Triclinic Zr2BrCl3I4 from first principles

Zr2BrCl3I4 was built from ZrBr2I2 (C2/c; itself a constructed crystal) by replacing 75% of the Br by Cl in an ordered pattern.

Method
The geometry is from HSE06+D3 (VASP, 450 eV cutoff). Values from r2SCAN+D3(BJ) (VASP) follow a separate relaxation.

Computing times, on virtual CPUs of a shared Intel Xeon server
Method | k-points | One run
HSE06+D3 (VASP) | 3×3×3 | 11 min on 16 CPUs
r2SCAN+D3(BJ) (VASP) | 4×4×4 | 4.6 min on 2 CPUs
r2SCAN0 (VASP) | 2×2×2 | 4.6 min on 6 CPUs
One run is the wall time to compute the 10-atom cell from scratch, at fixed geometry with those k-points, plus any analysis of its bands, orbitals and charges, which differs between methods. Semilocal runs correct the energies, forces and stresses of HSE06+D3 (VASP) for a coarse k-mesh, and a single run's time leaves them out.

Spin-orbit coupling is left out of the properties listed below, though the crystal holds I. The formation energy's elemental references include the Br2 molecule and the I2 molecule. HSE06+D3 (VASP): In tests on layered crystals, this functional mostly had a layer's own lattice within 1%, but put the layers 2 to 3% too far apart. The HSE06+D3 k-mesh is coarse, which can put its gap about 0.05 eV off.

Properties
Method | Band gap (eV) | Formation energy (eV/atom) | Volume per atom (Å³)
HSE06+D3 | 3.23 | n/a | 37.67
r2SCAN+D3(BJ) | 2.40 | −1.696 | 35.37

In HSE06+D3 the gap is indirect; the valence edge is mainly I p. r2SCAN0 typically makes a semiconductor's gap 0.7 eV too wide. The hybrid r2SCAN0 in the program VASP disagrees on the band gap, giving 4.17 eV.

Stability
At 0 K, the machine-learned potential PET-OMat-S+D3(BJ) finds no imaginary vibration in a supercell of 80 atoms.

Structure
data_Zr2BrCl3I4
_symmetry_space_group_name_H-M 'P1'
_symmetry_Int_Tables_number 1
_cell_length_a 7.055
_cell_length_b 7.784
_cell_length_c 7.797
_cell_angle_alpha 118.38
_cell_angle_beta 90.08
_cell_angle_gamma 90.73
loop_
_atom_site_label
_atom_site_fract_x
_atom_site_fract_y
_atom_site_fract_z
Cl1 0.3857 0.4719 0.2399
Cl2 0.6111 0.53 0.7658
Cl3 0.1221 0.2448 0.4709
Br1 0.8839 0.7489 0.5132
Zr1 0.2516 0.1715 0.1704
Zr2 0.7461 0.8296 0.834
I1 0.9219 0.2375 0.9949
I2 0.078 0.7624 0.0063
I3 0.5814 0.0014 0.2421
I4 0.4184 0.002 0.7625